Relaxed structures from a DFT study of interstitial B at the metastable form of the coincidence interface of IrAl(110) with O-terminated α-quartz SiO2(0001)

They can include metastable forms and reference structures, such as a clean host or a free molecule. Learned potentials proposed many of the starting structures, and made any amorphous part.

A periodic cell (Al63BIr63O72Si30), relaxed in r2SCAN with the first 38 atoms held:
229
Lattice="0 8.4671 0 -14.9678 0 0 -0.5957 -0.9874 24.3808" pbc="T T T"
Al -13.239 5.797 0.033
Ir -11.657 3.868 0.146
Al -4.309 5.951 0.081
Ir -5.744 3.912 0.221
Ir -14.895 3.961 0.208
Ir -8.651 4.042 0.193
Ir -2.749 4.044 0.239
Ir -8.664 8.09 0.151
Ir -14.698 8.233 0.214
Ir -11.919 8.235 0.2
Ir -2.847 8.153 0.22
Ir -5.692 8.268 0.215
Si -12.256 1.557 21.5
Si -9.775 5.786 21.554
Si -14.774 5.717 21.72
Si -7.332 1.705 21.752
Si -2.222 1.683 21.795
Si -4.748 5.97 21.777
O -13.635 0.93 21.986
O -1.036 4.882 22.315
O -11.019 5.281 22.415
O -5.954 1.797 22.627
O -8.52 5.962 22.594
O -3.39 6.124 22.657
O -8.517 1.455 22.835
O -11.308 1.643 22.833
O -3.344 1.231 22.923
O -0.981 1.627 22.895
O -5.862 5.511 22.922
O -13.757 5.891 22.994
Al -14.227 0.885 23.607
Al -2.142 5.131 23.638
Al -4.931 0.855 23.801
Al -7.631 5.021 23.814
Al -10.921 5.033 24.148
Al -10.831 0.613 24.221
Al -1.972 0.691 24.34
Al -7.91 0.736 24.374
Al -13.236 3.762 2.085
Al -10.234 3.788 2.132
Ir -11.757 5.902 2.148
Al -10.263 8.013 2.075
Al -1.272 8.019 2.146
Ir -14.77 1.713 2.192
Ir -11.738 1.669 2.177
Ir -8.77 1.659 2.155
Ir -5.777 1.685 2.221
Ir -2.789 1.676 2.192
Al -7.258 3.797 2.178
Al -4.272 3.777 2.197
Al -1.303 3.812 2.223
Ir -14.747 5.907 2.178
Ir -8.772 5.915 2.183
Ir -5.78 5.911 2.205
Ir -2.773 5.936 2.239
Al -13.276 8.041 2.211
Al -7.257 8.007 2.171
Al -4.281 8.039 2.228
Al -13.251 1.687 4.234
Al -10.274 1.675 4.228
Al -1.287 1.686 4.247
Al -13.265 5.916 4.219
Al -10.252 5.913 4.226
Al -7.266 1.674 4.261
Al -4.276 1.679 4.284
Ir -14.743 3.795 4.286
Ir -11.758 3.8 4.257
Ir -8.764 3.773 4.276
Ir -5.772 3.792 4.319
Ir -2.785 3.799 4.311
Al -7.279 5.913 4.26
Al -4.279 5.92 4.272
Al -1.27 5.927 4.268
Ir -14.762 8.043 4.292
Ir -11.755 8.013 4.269
Ir -8.772 8.031 4.284
Ir -5.779 8.02 4.319
Ir -2.771 8.032 4.323
Ir -11.762 1.673 6.335
Ir -11.769 5.906 6.332
Ir -14.753 1.67 6.37
Ir -8.777 1.673 6.366
Ir -5.768 1.66 6.4
Ir -2.768 1.686 6.382
Al -13.265 3.794 6.381
Al -10.27 3.784 6.385
Al -7.271 3.785 6.415
Al -4.267 3.791 6.436
Al -1.246 3.796 6.392
Ir -14.749 5.926 6.356
Ir -8.769 5.886 6.351
Ir -5.768 5.903 6.395
Ir -2.768 5.904 6.383
Al -13.261 8.031 6.416
Al -10.283 8.025 6.386
Al -7.271 8.019 6.433
Al -4.257 8.027 6.436
Al -1.281 8.038 6.457
Ir -14.755 3.813 8.446
Ir -11.752 3.796 8.405
Al -10.278 5.929 8.425
Ir -8.808 8.02 8.434
Al -13.241 1.708 8.471
Al -10.317 1.667 8.497
Al -7.292 1.664 8.495
Al -1.284 1.667 8.55
Ir -8.744 3.806 8.504
Ir -5.762 3.788 8.467
Ir -2.722 3.798 8.458
Al -13.288 5.901 8.486
Al -7.28 5.925 8.512
Al -4.225 5.922 8.545
Al -1.252 5.946 8.516
Ir -14.722 8.037 8.512
Ir -11.782 8.035 8.46
Ir -5.759 8.012 8.509
Ir -2.788 8.045 8.488
Al -4.228 1.673 8.555
Ir -11.775 5.831 10.435
Ir -8.905 1.505 10.521
Ir -14.699 1.676 10.484
Ir -5.753 1.686 10.52
Ir -5.791 5.811 10.544
Ir -8.848 6.008 10.506
Al -7.314 -0.422 10.618
Ir -11.771 1.739 10.585
Al -10.375 3.831 10.62
Ir -14.741 5.936 10.564
Ir -2.665 6.134 10.589
Ir -2.812 1.503 10.699
B -5.9 3.735 10.761
Al -3.726 3.877 10.762
Ir -13.272 -0.415 10.905
Ir -1.154 3.796 10.922
Ir -7.82 3.696 11.137
Al -13.302 3.74 11.228
Al -10.519 7.89 11.226
Al -4.419 7.832 11.296
Al -1.062 -0.361 11.383
Al -4.52 1.605 12.633
Al -10.163 1.668 12.619
Al -7.224 5.814 12.57
Al -12.843 6.07 12.606
Al -1.9 5.25 12.829
Al -1.092 2.232 12.871
O -13.141 4.29 13.034
O -10.412 -0.068 13.074
O -4.829 -0.11 13.142
O -1.025 0.308 13.148
O -7.594 4.191 13.209
O -2.284 3.762 13.775
O -9.622 2.591 13.948
O -6.93 6.871 13.868
O -1.968 6.517 14.013
O -14.805 2.516 14.051
O -4.548 2.541 14.052
O -12.185 6.69 14.065
Si -5.875 -0.52 14.378
Si -13.784 3.664 14.442
Si -8.565 3.686 14.437
Si -11.191 7.874 14.446
Si -1.328 -0.576 14.522
Si -3.547 3.533 14.795
O -6.683 0.784 14.883
O -11.987 0.684 15.019
O -9.338 4.99 14.98
O -14.536 4.946 15.087
O -4.328 4.898 15.148
O -2.268 0.451 15.356
O -12.637 3.152 15.473
O -10.06 7.436 15.516
O -15.051 7.486 15.503
O -7.556 3.161 15.585
O -4.993 7.398 15.613
Si -6.994 1.756 16.139
O -2.891 2.92 16.134
Si -12.119 1.789 16.19
Si -14.595 6.094 16.221
Si -9.539 6.055 16.174
Si -4.542 6.015 16.298
Si -2.27 1.502 16.587
O -10.673 1.993 16.885
O -13.154 6.299 16.904
O -8.142 6.295 16.947
O -5.635 1.996 16.983
O -8.137 1.131 17.097
O -0.788 1.749 17.139
O -3.161 6.271 17.071
O -10.641 5.489 17.205
O -13.172 1.28 17.313
O -5.651 5.536 17.367
O -0.668 5.597 17.367
O -3.258 0.957 17.738
Si -9.536 1.384 17.866
Si -12.055 5.72 17.939
Si -7.108 5.703 18.032
Si -2.073 5.77 18.139
Si -14.541 1.439 18.15
Si -4.718 1.471 18.202
O -9.972 -0.051 18.465
O -12.509 4.293 18.537
O -7.573 4.254 18.561
O -5.425 0.2 18.871
O -2.566 4.403 18.859
O -14.888 0.085 18.968
O -9.337 2.417 19.095
O -11.906 6.786 19.14
O -14.425 2.651 19.209
O -4.534 2.663 19.278
O -7.05 6.685 19.324
O -1.946 6.888 19.288
Si -10.87 -0.581 19.702
Si -8.491 3.626 19.731
Si -13.364 3.73 19.785
Si -3.562 3.753 19.949
Si -6.26 -0.559 20.002
Si -0.973 -0.532 20.025
O -11.641 0.678 20.308
O -9.452 4.745 20.352
O -14.155 4.96 20.449
O -4.521 4.86 20.638
O -7.272 0.457 20.725
O -1.943 0.606 20.654
O -12.422 3.048 20.893
O -7.538 3.07 20.923
O -9.975 7.234 20.865
O -2.67 3.049 21.109
O -5.21 7.357 21.117
O -15.189 7.196 21.232

A periodic cell (Al63BIr63O72Si30), relaxed in r2SCAN with the first 38 atoms held:
229
Lattice="0 8.4671 0 -14.9678 0 0 -0.5957 -0.9874 24.3808" pbc="T T T"
Al -13.239 5.797 0.033
Ir -11.657 3.868 0.146
Al -4.309 5.951 0.081
Ir -5.744 3.912 0.221
Ir -14.895 3.961 0.208
Ir -8.651 4.042 0.193
Ir -2.749 4.044 0.239
Ir -8.664 8.09 0.151
Ir -14.698 8.233 0.214
Ir -11.919 8.235 0.2
Ir -2.847 8.153 0.22
Ir -5.692 8.268 0.215
Si -12.256 1.557 21.5
Si -9.775 5.786 21.554
Si -14.774 5.717 21.72
Si -7.332 1.705 21.752
Si -2.222 1.683 21.795
Si -4.748 5.97 21.777
O -13.635 0.93 21.986
O -1.036 4.882 22.315
O -11.019 5.281 22.415
O -5.954 1.797 22.627
O -8.52 5.962 22.594
O -3.39 6.124 22.657
O -8.517 1.455 22.835
O -11.308 1.643 22.833
O -3.344 1.231 22.923
O -0.981 1.627 22.895
O -5.862 5.511 22.922
O -13.757 5.891 22.994
Al -14.227 0.885 23.607
Al -2.142 5.131 23.638
Al -4.931 0.855 23.801
Al -7.631 5.021 23.814
Al -10.921 5.033 24.148
Al -10.831 0.613 24.221
Al -1.972 0.691 24.34
Al -7.91 0.736 24.374
Al -13.242 3.762 2.091
Al -10.243 3.789 2.134
Al -10.27 8.013 2.075
Al -1.271 8.019 2.148
Ir -14.772 1.711 2.202
Ir -11.748 1.67 2.183
Ir -8.779 1.661 2.151
Ir -5.779 1.687 2.214
Ir -2.786 1.677 2.193
Al -7.264 3.8 2.174
Al -4.269 3.78 2.195
Al -1.301 3.813 2.229
Ir -14.748 5.905 2.189
Ir -11.767 5.899 2.157
Ir -8.783 5.916 2.18
Ir -5.784 5.913 2.197
Ir -2.77 5.936 2.241
Al -13.28 8.039 2.215
Al -7.262 8.008 2.168
Al -4.278 8.04 2.225
Al -13.26 1.686 4.248
Al -10.285 1.676 4.228
Al -7.274 1.679 4.245
Al -13.273 5.913 4.24
Al -10.266 5.914 4.23
Al -7.29 5.917 4.245
Al -4.278 1.684 4.273
Al -1.29 1.688 4.257
Ir -14.748 3.794 4.309
Ir -11.77 3.799 4.274
Ir -8.777 3.779 4.27
Ir -5.777 3.799 4.302
Ir -2.789 3.801 4.317
Al -4.279 5.923 4.262
Al -1.272 5.924 4.281
Ir -14.766 8.039 4.309
Ir -11.766 8.011 4.28
Ir -8.783 8.034 4.275
Ir -5.782 8.024 4.306
Ir -2.771 8.033 4.325
Ir -11.769 1.667 6.348
Ir -8.782 1.678 6.344
Ir -8.779 5.897 6.339
Ir -14.761 1.673 6.386
Ir -5.775 1.674 6.372
Ir -2.785 1.687 6.383
Al -13.265 3.794 6.429
Al -10.279 3.788 6.394
Al -7.267 3.791 6.389
Al -4.293 3.795 6.435
Al -1.27 3.796 6.42
Ir -14.757 5.917 6.393
Ir -11.778 5.906 6.364
Ir -5.775 5.91 6.371
Ir -2.78 5.907 6.387
Al -13.27 8.028 6.434
Al -10.288 8.025 6.389
Al -7.284 8.03 6.406
Al -4.26 8.035 6.423
Al -1.288 8.037 6.471
Al -10.271 5.919 8.445
Ir -8.802 8.035 8.42
Al -13.241 1.705 8.491
Al -10.282 1.667 8.481
Al -7.286 1.672 8.464
Al -4.276 1.681 8.54
Al -1.334 1.664 8.544
Ir -14.788 3.791 8.489
Ir -11.73 3.775 8.454
Ir -8.734 3.806 8.463
Ir -5.82 3.806 8.513
Ir -2.784 3.799 8.475
Al -13.303 5.893 8.544
Al -7.285 5.938 8.472
Al -4.272 5.929 8.503
Al -1.289 5.947 8.539
Ir -11.778 8.04 8.492
Ir -5.772 8.04 8.453
Ir -2.806 8.048 8.495
Ir -14.733 8.055 8.523
Ir -8.843 1.571 10.494
Ir -14.703 1.708 10.537
Ir -5.789 1.662 10.518
Ir -11.744 5.755 10.476
Ir -8.781 6.049 10.482
Ir -5.819 5.953 10.485
Al -7.277 -0.386 10.64
Ir -11.756 1.859 10.639
Ir -14.834 5.94 10.601
Ir -2.798 6.057 10.57
Ir -2.881 1.581 10.674
Al -10.074 3.855 10.68
Al -4.233 3.884 10.661
Ir -7.346 3.764 10.885
Ir -1.308 3.798 10.887
Ir -13.207 7.945 10.964
Al -13.409 3.813 11.235
Al -10.465 7.868 11.19
Al -1.203 -0.365 11.331
Al -4.42 7.858 11.329
B -13.232 1.175 11.877
Al -7.255 5.768 12.517
Al -10.038 1.627 12.612
Al -4.587 1.628 12.635
Al -12.836 6.07 12.655
Al -1.963 5.246 12.8
Al -1.114 2.228 12.853
O -10.374 -0.093 13.04
O -13.202 4.303 13.043
O -4.825 -0.105 13.147
O -1.121 0.302 13.116
O -7.564 4.126 13.11
O -2.281 3.736 13.755
O -6.896 6.814 13.821
O -14.825 2.489 14.048
O -9.566 2.559 13.953
O -2.009 6.497 14
O -4.551 2.523 14.078
O -12.106 6.638 14.096
Si -5.878 -0.56 14.363
Si -8.488 3.665 14.379
Si -11.13 7.851 14.43
Si -13.809 3.642 14.454
Si -1.359 7.871 14.496
Si -3.531 3.511 14.797
O -6.701 0.734 14.874
O -9.258 4.975 14.935
O -11.942 0.653 15.004
O -14.556 4.903 15.129
O -4.299 4.881 15.155
O -2.271 0.416 15.376
O -12.638 3.113 15.446
O -15.047 7.46 15.437
O -7.479 3.151 15.536
O -9.977 7.431 15.481
O -5 7.37 15.604
Si -6.967 1.739 16.116
O -2.857 2.902 16.127
Si -9.495 6.03 16.133
Si -12.1 1.761 16.172
Si -14.597 6.095 16.215
Si -4.531 5.998 16.298
Si -2.25 1.482 16.59
O -10.663 1.989 16.874
O -13.151 6.307 16.887
O -8.12 6.272 16.942
O -5.602 1.96 16.957
O -8.12 1.159 17.091
O -0.761 1.725 17.124
O -10.637 5.482 17.136
O -3.158 6.28 17.075
O -13.152 1.249 17.297
O -5.631 5.512 17.374
O -0.663 5.635 17.379
O -3.23 0.958 17.757
Si -9.52 1.395 17.858
Si -12.035 5.725 17.903
Si -7.089 5.692 18.034
Si -14.516 1.428 18.14
Si -2.071 5.785 18.146
Si -4.699 1.467 18.198
O -9.945 -0.039 18.468
O -12.49 4.308 18.529
O -7.557 4.248 18.57
O -5.406 0.205 18.881
O -2.557 4.413 18.863
O -14.871 0.085 18.974
O -9.338 2.428 19.09
O -11.871 6.79 19.101
O -14.397 2.655 19.181
O -4.532 2.676 19.258
O -7.036 6.688 19.315
O -1.949 6.901 19.296
Si -10.854 -0.575 19.694
Si -8.488 3.628 19.733
Si -13.348 3.738 19.774
Si -3.56 3.758 19.944
Si -6.254 -0.556 20.002
Si -0.964 -0.527 20.026
O -11.641 0.672 20.308
O -9.449 4.749 20.35
O -14.15 4.957 20.45
O -4.521 4.862 20.636
O -7.27 0.459 20.721
O -1.933 0.612 20.653
O -12.415 3.047 20.885
O -7.541 3.072 20.929
O -9.974 7.234 20.865
O -2.676 3.046 21.105
O -5.211 7.359 21.123
O -15.185 7.196 21.233

A periodic cell (Al63BIr63O72Si30), relaxed in r2SCAN with the first 38 atoms held:
229
Lattice="0 8.4671 0 -14.9678 0 0 -0.5957 -0.9874 24.3808" pbc="T T T"
Al -13.239 5.797 0.033
Ir -11.657 3.868 0.146
Al -4.309 5.951 0.081
Ir -5.744 3.912 0.221
Ir -14.895 3.961 0.208
Ir -8.651 4.042 0.193
Ir -2.749 4.044 0.239
Ir -8.664 8.09 0.151
Ir -14.698 8.233 0.214
Ir -11.919 8.235 0.2
Ir -2.847 8.153 0.22
Ir -5.692 8.268 0.215
Si -12.256 1.557 21.5
Si -9.775 5.786 21.554
Si -14.774 5.717 21.72
Si -7.332 1.705 21.752
Si -2.222 1.683 21.795
Si -4.748 5.97 21.777
O -13.635 0.93 21.986
O -1.036 4.882 22.315
O -11.019 5.281 22.415
O -5.954 1.797 22.627
O -8.52 5.962 22.594
O -3.39 6.124 22.657
O -8.517 1.455 22.835
O -11.308 1.643 22.833
O -3.344 1.231 22.923
O -0.981 1.627 22.895
O -5.862 5.511 22.922
O -13.757 5.891 22.994
Al -14.227 0.885 23.607
Al -2.142 5.131 23.638
Al -4.931 0.855 23.801
Al -7.631 5.021 23.814
Al -10.921 5.033 24.148
Al -10.831 0.613 24.221
Al -1.972 0.691 24.34
Al -7.91 0.736 24.374
Al -13.229 3.765 2.089
Al -10.233 3.793 2.132
Al -10.26 8.018 2.079
Al -1.262 8.024 2.146
Ir -14.755 1.715 2.194
Ir -11.73 1.672 2.184
Ir -8.769 1.665 2.158
Ir -5.773 1.691 2.211
Ir -2.778 1.681 2.187
Al -7.258 3.804 2.173
Al -4.265 3.783 2.19
Al -1.289 3.815 2.219
Ir -14.734 5.91 2.18
Ir -11.751 5.905 2.153
Ir -8.773 5.919 2.184
Ir -5.779 5.918 2.193
Ir -2.76 5.941 2.231
Al -13.266 8.045 2.214
Al -7.258 8.013 2.171
Al -4.275 8.045 2.224
Al -13.234 1.691 4.248
Al -10.266 1.68 4.241
Al -1.269 1.689 4.242
Al -13.248 5.919 4.231
Al -10.246 5.923 4.237
Al -7.262 1.681 4.255
Al -4.265 1.686 4.268
Ir -14.727 3.798 4.29
Ir -11.744 3.805 4.269
Ir -8.762 3.785 4.282
Ir -5.765 3.804 4.29
Ir -2.764 3.806 4.295
Al -7.277 5.928 4.25
Al -4.267 5.932 4.251
Al -1.252 5.933 4.261
Ir -14.744 8.046 4.298
Ir -11.744 8.018 4.282
Ir -8.769 8.041 4.289
Ir -5.773 8.033 4.3
Ir -2.756 8.039 4.314
Ir -14.738 1.674 6.376
Ir -11.742 1.679 6.357
Ir -8.763 1.672 6.379
Ir -5.755 1.675 6.36
Ir -2.748 1.688 6.367
Al -13.252 3.798 6.393
Al -10.245 3.794 6.405
Al -7.257 3.799 6.371
Al -4.228 3.802 6.371
Al -1.235 3.8 6.399
Ir -14.734 5.927 6.36
Ir -11.748 5.911 6.353
Ir -8.756 5.925 6.365
Ir -5.757 5.928 6.35
Ir -2.748 5.917 6.364
Al -13.239 8.035 6.432
Al -10.265 8.038 6.42
Al -7.264 8.043 6.433
Al -4.246 8.042 6.418
Al -1.263 8.043 6.454
Ir -5.694 3.809 8.342
Ir -11.739 3.793 8.416
Ir -8.7 3.809 8.45
Al -13.232 1.705 8.476
Al -7.269 1.695 8.52
Al -4.213 1.678 8.501
Al -1.283 1.676 8.55
Ir -14.75 3.812 8.466
Ir -2.725 3.803 8.454
Al -13.279 5.908 8.484
Al -10.241 5.93 8.473
Al -7.245 5.931 8.5
Al -4.222 5.945 8.466
Al -1.255 5.948 8.511
Ir -14.713 8.037 8.518
Ir -11.749 8.041 8.49
Ir -8.773 8.06 8.52
Ir -5.749 8.05 8.457
Ir -2.766 8.052 8.485
Al -10.253 1.691 8.571
Ir -11.795 5.826 10.441
Ir -5.674 1.586 10.498
Ir -14.705 1.666 10.49
Ir -8.74 5.874 10.531
Ir -5.699 6.018 10.462
Ir -11.77 1.706 10.586
Al -10.398 3.835 10.613
Al -4.122 3.865 10.622
Ir -14.756 5.9 10.556
Ir -2.737 6.041 10.554
Al -7.313 -0.384 10.657
Ir -2.843 1.559 10.693
Ir -8.811 1.793 10.662
Ir -6.868 3.759 10.778
Ir -13.296 -0.441 10.915
Ir -1.238 3.776 10.88
Al -10.445 7.846 11.148
Al -13.324 3.707 11.216
Al -1.139 -0.398 11.314
Al -4.269 7.851 11.363
B -8.512 3.786 11.851
Al -7.212 5.61 12.519
Al -10.28 1.594 12.639
Al -12.884 6.014 12.599
Al -4.565 1.594 12.66
Al -1.138 2.173 12.824
Al -1.988 5.211 12.793
O -10.434 -0.166 13.025
O -13.205 4.239 13.024
O -1.074 0.245 13.102
O -4.799 -0.15 13.16
O -8.374 4.27 13.221
O -2.353 3.714 13.727
O -6.744 6.59 13.837
O -14.881 2.472 14.031
O -2.002 6.459 13.999
O -9.891 2.383 14.115
O -4.603 2.481 14.109
O -12.185 6.584 14.055
Si -13.827 3.591 14.43
Si -11.166 7.752 14.415
Si -5.834 7.794 14.361
Si -1.342 7.832 14.487
Si -8.884 3.507 14.61
Si -3.568 3.48 14.799
O -6.746 0.568 14.862
O -11.954 0.529 15.066
O -14.528 4.865 15.139
O -4.339 4.84 15.181
O -2.258 0.396 15.345
O -12.662 3.023 15.405
O -7.561 2.992 15.373
O -9.581 4.667 15.437
O -9.987 7.271 15.414
O -15.048 7.421 15.447
O -4.948 7.346 15.629
Si -7.019 1.628 16.058
O -2.866 2.877 16.116
Si -12.123 1.696 16.167
Si -14.579 6.061 16.218
Si -9.557 6.009 16.319
Si -4.509 5.967 16.324
Si -2.269 1.449 16.572
O -5.672 1.922 16.911
O -10.703 1.974 16.895
O -13.136 6.309 16.894
O -8.085 6.276 16.926
O -8.18 1.101 17.055
O -0.795 1.695 17.143
O -3.115 6.231 17.063
O -13.179 1.22 17.302
O -5.607 5.515 17.419
O -0.626 5.6 17.401
O -10.61 5.714 17.486
O -3.287 0.921 17.707
Si -9.558 1.36 17.862
Si -7.079 5.691 18.048
Si -12.113 5.8 18.036
Si -14.538 1.408 18.146
Si -4.742 1.462 18.156
Si -2.041 5.756 18.155
O -10.012 -0.075 18.452
O -7.581 4.245 18.551
O -12.52 4.333 18.565
O -5.45 0.217 18.874
O -2.543 4.392 18.871
O -14.879 0.068 18.985
O -9.324 2.397 19.08
O -14.412 2.639 19.181
O -4.548 2.69 19.195
O -12.068 6.874 19.241
O -7.047 6.678 19.334
O -1.946 6.883 19.299
Si -10.905 -0.573 19.711
Si -8.494 3.614 19.726
Si -13.379 3.726 19.789
Si -3.577 3.748 19.929
Si -6.263 -0.559 20.009
Si -0.972 -0.538 20.036
O -11.593 0.734 20.308
O -9.45 4.727 20.365
O -14.189 4.949 20.442
O -4.528 4.857 20.632
O -7.281 0.444 20.739
O -1.94 0.606 20.655
O -9.988 7.219 20.841
O -12.448 3.055 20.909
O -7.53 3.062 20.91
O -2.706 3.03 21.095
O -5.203 7.359 21.114
O -15.19 7.198 21.247

A periodic cell (Al63BIr63O72Si30), relaxed in r2SCAN with the first 38 atoms held:
229
Lattice="0 8.4671 0 -14.9678 0 0 -0.5957 -0.9874 24.3808" pbc="T T T"
Al -13.239 5.797 0.033
Ir -11.657 3.868 0.146
Al -4.309 5.951 0.081
Ir -5.744 3.912 0.221
Ir -14.895 3.961 0.208
Ir -8.651 4.042 0.193
Ir -2.749 4.044 0.239
Ir -8.664 8.09 0.151
Ir -14.698 8.233 0.214
Ir -11.919 8.235 0.2
Ir -2.847 8.153 0.22
Ir -5.692 8.268 0.215
Si -12.256 1.557 21.5
Si -9.775 5.786 21.554
Si -14.774 5.717 21.72
Si -7.332 1.705 21.752
Si -2.222 1.683 21.795
Si -4.748 5.97 21.777
O -13.635 0.93 21.986
O -1.036 4.882 22.315
O -11.019 5.281 22.415
O -5.954 1.797 22.627
O -8.52 5.962 22.594
O -3.39 6.124 22.657
O -8.517 1.455 22.835
O -11.308 1.643 22.833
O -3.344 1.231 22.923
O -0.981 1.627 22.895
O -5.862 5.511 22.922
O -13.757 5.891 22.994
Al -14.227 0.885 23.607
Al -2.142 5.131 23.638
Al -4.931 0.855 23.801
Al -7.631 5.021 23.814
Al -10.921 5.033 24.148
Al -10.831 0.613 24.221
Al -1.972 0.691 24.34
Al -7.91 0.736 24.374
Ir -8.778 1.669 2.149
Al -13.242 3.772 2.089
Al -10.242 3.8 2.131
Al -10.269 8.022 2.071
Al -1.275 8.026 2.144
Ir -14.776 1.721 2.194
Ir -11.747 1.679 2.179
Ir -5.78 1.694 2.215
Ir -2.793 1.684 2.192
Al -7.263 3.808 2.174
Al -4.273 3.788 2.196
Al -1.307 3.821 2.227
Ir -14.752 5.913 2.182
Ir -11.767 5.911 2.151
Ir -8.779 5.924 2.178
Ir -5.786 5.92 2.198
Ir -2.776 5.943 2.24
Al -13.283 8.049 2.209
Al -7.259 8.017 2.166
Al -4.283 8.048 2.224
Al -13.263 1.704 4.237
Al -10.284 1.694 4.223
Al -7.273 1.693 4.248
Al -1.299 1.699 4.248
Al -13.275 5.926 4.23
Al -10.264 5.928 4.222
Al -4.283 1.695 4.279
Ir -14.756 3.807 4.298
Ir -11.769 3.819 4.265
Ir -8.777 3.793 4.27
Ir -5.78 3.81 4.307
Ir -2.795 3.811 4.317
Al -7.291 5.928 4.251
Al -4.285 5.933 4.264
Al -1.279 5.935 4.272
Ir -11.766 8.029 4.27
Ir -8.778 8.049 4.268
Ir -5.785 8.035 4.31
Ir -2.781 8.044 4.322
Ir -14.772 8.053 4.294
Ir -11.773 1.698 6.343
Ir -8.785 1.7 6.347
Ir -8.786 5.914 6.343
Al -10.268 8.053 6.349
Ir -14.771 1.686 6.373
Ir -5.78 1.688 6.38
Ir -2.786 1.702 6.389
Al -13.272 3.822 6.396
Al -10.28 3.811 6.39
Al -7.275 3.809 6.397
Al -4.294 3.807 6.444
Al -1.284 3.811 6.414
Ir -14.766 5.939 6.373
Ir -11.769 5.932 6.354
Ir -5.778 5.922 6.377
Ir -2.786 5.92 6.388
Al -13.27 8.047 6.396
Al -7.286 8.047 6.414
Al -4.266 8.05 6.432
Al -1.305 8.053 6.443
Al -13.281 1.814 8.435
Ir -11.774 8.039 8.448
Ir -8.827 8.052 8.415
Al -10.293 1.702 8.484
Al -7.299 1.685 8.481
Al -4.273 1.692 8.55
Ir -14.793 3.83 8.458
Ir -11.75 3.822 8.45
Ir -8.755 3.827 8.475
Ir -5.83 3.816 8.512
Ir -2.784 3.819 8.493
Al -13.297 5.899 8.501
Al -10.285 5.942 8.492
Al -4.274 5.949 8.52
Al -7.298 5.96 8.471
Al -1.297 5.964 8.548
Ir -14.722 8.044 8.487
Ir -5.776 8.052 8.458
Ir -2.787 8.061 8.495
Al -1.326 1.688 8.566
B -13.153 0.185 9.947
Ir -14.772 1.631 10.523
Ir -8.872 1.603 10.498
Ir -5.79 1.66 10.522
Ir -14.759 5.912 10.547
Ir -11.838 5.854 10.52
Ir -8.775 6.037 10.494
Ir -5.841 5.958 10.483
Al -7.307 -0.371 10.644
Ir -11.746 1.677 10.56
Al -10.211 3.896 10.65
Ir -2.782 6.048 10.589
Ir -2.875 1.624 10.695
Al -4.266 3.889 10.665
Ir -7.349 3.754 10.876
Ir -1.226 3.825 10.884
Al -13.338 3.683 11.21
Al -10.412 7.848 11.233
Al -4.426 7.854 11.314
Al -1.328 -0.371 11.405
Ir -13.647 7.884 11.65
Al -7.27 5.744 12.526
Al -10.126 1.645 12.604
Al -4.586 1.607 12.641
Al -2.025 5.209 12.82
Al -12.575 5.837 12.805
Al -1.171 2.216 12.857
O -10.383 -0.092 13.07
O -4.826 -0.13 13.145
O -13.119 4.13 13.06
O -7.577 4.096 13.106
O -1.227 0.289 13.187
O -2.329 3.684 13.742
O -6.88 6.769 13.834
O -9.605 2.562 13.945
O -2.025 6.439 14.039
O -14.877 2.439 14.052
O -4.579 2.466 14.109
O -11.863 6.457 14.227
Si -8.496 3.637 14.379
Si -5.865 7.868 14.368
Si -13.812 3.537 14.461
Si -11.032 7.795 14.489
Si -1.388 7.816 14.548
Si -3.554 3.454 14.817
O -6.696 0.682 14.896
O -9.226 4.96 14.962
O -11.947 0.52 15.073
O -14.491 4.858 15.105
O -4.311 4.825 15.186
O -15.034 7.403 15.428
O -2.285 0.316 15.484
O -12.66 2.995 15.462
O -7.484 3.102 15.522
O -9.828 7.462 15.511
O -4.98 7.328 15.603
Si -6.95 1.707 16.122
O -2.836 2.851 16.124
Si -12.091 1.67 16.203
Si -14.57 6.041 16.203
Si -9.43 6.027 16.154
Si -4.506 5.967 16.311
Si -2.234 1.445 16.634
O -10.643 1.939 16.868
O -5.577 1.945 16.949
O -13.134 6.278 16.885
O -8.053 6.243 16.96
O -3.112 6.252 17.05
O -8.086 1.147 17.126
O -0.735 1.704 17.134
O -10.599 5.514 17.147
O -13.126 1.189 17.352
O -5.572 5.502 17.431
O -0.636 5.571 17.367
O -3.209 0.975 17.827
Si -9.498 1.379 17.87
Si -12.008 5.725 17.905
Si -7.042 5.67 18.068
Si -2.043 5.753 18.136
Si -14.5 1.414 18.166
Si -4.698 1.467 18.216
O -9.918 -0.05 18.491
O -12.453 4.309 18.542
O -7.526 4.226 18.586
O -5.415 0.199 18.881
O -2.557 4.393 18.855
O -14.869 0.086 19.009
O -9.342 2.435 19.086
O -11.868 6.799 19.1
O -14.38 2.665 19.177
O -4.56 2.682 19.274
O -7.018 6.666 19.349
O -1.921 6.876 19.281
Si -10.851 -0.573 19.702
Si -8.486 3.627 19.736
Si -13.333 3.747 19.776
Si -3.565 3.755 19.943
Si -6.249 -0.558 20.014
Si -0.973 -0.536 20.038
O -11.64 0.679 20.304
O -9.444 4.76 20.341
O -14.144 4.966 20.445
O -4.516 4.87 20.631
O -7.27 0.459 20.722
O -1.952 0.596 20.661
O -12.414 3.051 20.896
O -7.55 3.075 20.94
O -9.982 7.239 20.882
O -2.676 3.044 21.101
O -5.201 7.369 21.136
O -15.198 7.196 21.251
